Relaxed crystal structures

CrN (Fm-3m), relaxed in r2SCAN+rVV10:
{"group": "Fm-3m", "cell": {"a": 4.132}, "sites": [["Cr", "4a", 0, 0, 0], ["N", "4b", 0.5, 0.5, 0.5]]}

Fe3NiN (Pm-3m), relaxed in r2SCAN+rVV10:
{"group": "Pm-3m", "cell": {"a": 3.755}, "sites": [["Fe", "3c", 0, 0.5, 0.5], ["Ni", "1a", 0, 0, 0], ["N", "1b", 0.5, 0.5, 0.5]]}

LaMn2GeN (Cmcm), relaxed in r2SCAN+rVV10:
{"group": "Cmcm", "cell": {"a": 3.899, "b": 11.476, "c": 7.345}, "sites": [["La", "4c", 0, 0.4575, 0.25], ["Mn", "8f", 0, 0.1628, 0.0569], ["Ge", "4c", 0, 0.7322, 0.25], ["N", "4a", 0, 0, 0]]}

Mn3N (P6322), relaxed in optB86b-vdW:
{"group": "P6_322", "cell": {"a": 4.587, "c": 4.359}, "sites": [["Mn", "6g", 0.3241, 0, 0], ["N", "2c", "1/3", "2/3", 0.25]]}

CrTiN2 (R-3m), relaxed in r2SCAN+rVV10:
{"group": "R-3m", "cell": {"a": 2.987, "c": 14.156}, "sites": [["Cr", "3a", 0, 0, 0], ["Ti", "3b", 0, 0, 0.5], ["N", "6c", 0, 0, 0.2521]]}

TiN (Fm-3m), relaxed in optB86b-vdW:
{"group": "Fm-3m", "cell": {"a": 4.226}, "sites": [["Ti", "4a", 0, 0, 0], ["N", "4b", 0.5, 0.5, 0.5]]}
